Relaxed structures from a DFT study of Mn on Zn's site at the intrinsic stacking fault on (111) in ZnSe (F-43m)

They can include metastable forms and reference structures, such as a clean host or a free molecule. Learned potentials proposed many of the starting structures, and made any amorphous part.

A guest at one site (MnSe96Zn95, net moment 5 μB), relaxed in r2SCAN:
192
Lattice="12.0207 -6.9402 0 0 13.8803 0 0 0 26.1967" pbc="T T T"
Se 6.01 -3.469 2.442
Se 10.018 -3.469 2.442
Se 4.007 0 2.441
Se 8.014 0.001 2.443
Se 2.003 3.471 2.441
Se 6.01 3.471 2.442
Se 10.017 3.471 2.441
Se 0 6.941 2.442
Se 4.007 6.941 2.443
Se 8.014 6.94 2.441
Se 2.004 10.411 2.441
Se 0 0.001 2.506
Zn 8.014 -4.626 3.259
Zn 2.013 -1.161 3.279
Zn 6.01 -1.156 3.26
Zn 10.017 -1.156 3.26
Zn 0 2.325 3.279
Zn 4.007 2.314 3.259
Zn 8.014 2.314 3.26
Zn 2.003 5.784 3.26
Zn 6.01 5.784 3.26
Zn 10.007 5.778 3.279
Zn 0 9.254 3.259
Zn 4.007 9.254 3.26
Se 8.014 -4.626 5.713
Se 2.009 -1.16 5.729
Se 6.011 -1.157 5.714
Se 10.018 -1.155 5.714
Se 0 2.321 5.729
Se 4.006 2.314 5.713
Se 8.012 2.314 5.714
Se 2.003 5.786 5.714
Se 6.009 5.783 5.714
Se 10.011 5.781 5.729
Se 0 9.255 5.713
Se 4.008 9.254 5.714
Zn 10.016 -5.782 6.535
Zn 4.013 -2.316 6.539
Zn 8.015 -2.313 6.531
Zn 2.005 1.158 6.535
Zn 6.009 1.156 6.531
Zn 10.017 1.159 6.531
Zn 0 4.634 6.539
Zn 4.006 4.627 6.531
Zn 8.008 4.624 6.539
Zn 2.004 8.099 6.531
Zn 6.011 8.097 6.531
Zn 0 11.566 6.535
Se 10.017 -5.782 8.988
Se 4.009 -2.314 8.99
Se 8.014 -2.313 8.985
Se 2.004 1.158 8.988
Se 6.01 1.157 8.985
Se 10.017 1.158 8.985
Se 0 4.63 8.99
Se 4.006 4.627 8.985
Se 8.011 4.626 8.99
Se 2.004 8.098 8.985
Se 6.011 8.097 8.985
Se 0 11.567 8.988
Zn 6.013 -3.471 9.81
Zn 10.017 -3.469 9.809
Zn 0 0.001 9.808
Zn 4.008 0.001 9.809
Zn 8.014 0.001 9.807
Zn 2.004 3.471 9.809
Zn 6.008 3.469 9.81
Zn 10.017 3.47 9.809
Zn 0 6.944 9.81
Zn 4.007 6.941 9.807
Zn 8.013 6.941 9.809
Zn 2.004 10.41 9.809
Se 6.011 -3.47 12.268
Se 10.017 -3.469 12.267
Se 0 0.001 12.267
Se 4.007 0.001 12.267
Se 8.014 0.001 12.266
Se 2.004 3.471 12.267
Se 6.009 3.47 12.268
Se 10.017 3.47 12.267
Se 0 6.942 12.268
Se 4.007 6.941 12.266
Se 8.014 6.941 12.267
Se 2.003 10.411 12.267
Zn 10.017 -5.783 13.091
Zn 4.007 -2.313 13.09
Zn 8.014 -2.312 13.092
Zn 2.003 1.157 13.091
Zn 6.011 1.157 13.092
Zn 10.017 1.157 13.092
Zn 0 4.628 13.09
Zn 4.007 4.628 13.092
Zn 8.014 4.627 13.09
Zn 2.004 8.097 13.092
Zn 6.01 8.097 13.092
Zn 0 11.568 13.091
Se 10.017 -5.783 15.549
Se 4.006 -2.312 15.547
Se 8.014 -2.312 15.549
Se 2.003 1.157 15.549
Se 6.011 1.157 15.549
Se 10.017 1.157 15.549
Se 0 4.626 15.547
Se 4.007 4.628 15.549
Se 8.015 4.628 15.547
Se 2.004 8.097 15.549
Se 6.01 8.097 15.549
Se 0 11.568 15.549
Zn 6.009 -3.469 16.366
Zn 10.017 -3.469 16.367
Zn 0 0.001 16.368
Zn 4.007 0 16.367
Zn 8.014 0.001 16.369
Zn 2.003 3.471 16.367
Zn 6.012 3.472 16.366
Zn 10.017 3.471 16.367
Zn 0 6.939 16.366
Zn 4.007 6.941 16.369
Zn 8.014 6.941 16.367
Zn 2.004 10.411 16.367
Se 6.006 -3.467 18.818
Se 10.017 -3.47 18.819
Se 0 0.001 18.821
Se 4.006 0.001 18.819
Se 8.014 0.001 18.822
Se 2.004 3.47 18.819
Se 6.014 3.473 18.817
Se 10.018 3.471 18.819
Se 0 6.936 18.817
Se 4.007 6.941 18.822
Se 8.014 6.941 18.819
Se 2.003 10.411 18.819
Zn 8.01 -4.624 19.63
Zn 2.004 -1.156 19.638
Zn 6.009 -1.155 19.638
Zn 10.017 -1.158 19.638
Zn 0 2.314 19.638
Zn 4.011 2.317 19.63
Zn 8.015 2.314 19.638
Zn 2.004 5.783 19.638
Zn 6.011 5.785 19.638
Zn 10.017 5.784 19.638
Zn 0 9.249 19.63
Zn 4.005 9.255 19.638
Se 8.003 -4.62 22.081
Se 2.002 -1.156 22.091
Se 6.008 -1.154 22.092
Se 10.017 -1.159 22.092
Se 0 2.313 22.092
Se 4.017 2.32 22.081
Se 8.017 2.315 22.092
Se 2.004 5.781 22.092
Se 6.013 5.786 22.092
Se 10.018 5.785 22.092
Se 0 9.243 22.081
Se 4.004 9.255 22.092
Zn 10.005 -5.776 22.893
Zn 4.005 -2.312 22.911
Zn 8.011 -2.311 22.909
Zn 2.016 1.164 22.894
Zn 6.013 1.159 22.909
Zn 10.017 1.154 22.909
Zn 0 4.626 22.911
Zn 4.01 4.629 22.909
Zn 8.015 4.628 22.911
Zn 2.003 8.094 22.909
Zn 6.007 8.099 22.909
Zn 0 11.554 22.894
Se 9.967 -5.754 25.344
Se 2.053 1.186 25.344
Se 0 11.51 25.344
Se 4.004 -2.311 25.366
Se 8.004 -2.305 25.363
Se 10.016 1.145 25.363
Se 6.022 1.163 25.363
Se 0 4.624 25.366
Se 4.017 4.635 25.363
Se 8.016 4.629 25.366
Se 2.005 8.085 25.363
Se 5.999 8.103 25.363
Zn 6.007 -3.467 26.184
Zn 10.005 -3.454 26.183
Mn 0 0.001 26.186
Zn 4.026 0.003 26.183
Zn 8.014 0.001 26.186
Zn 2.015 3.487 26.183
Zn 6.014 3.473 26.185
Zn 10.009 3.452 26.183
Zn 0 6.936 26.184
Zn 4.007 6.941 26.186
Zn 7.994 6.943 26.183
Zn 2.011 10.393 26.183
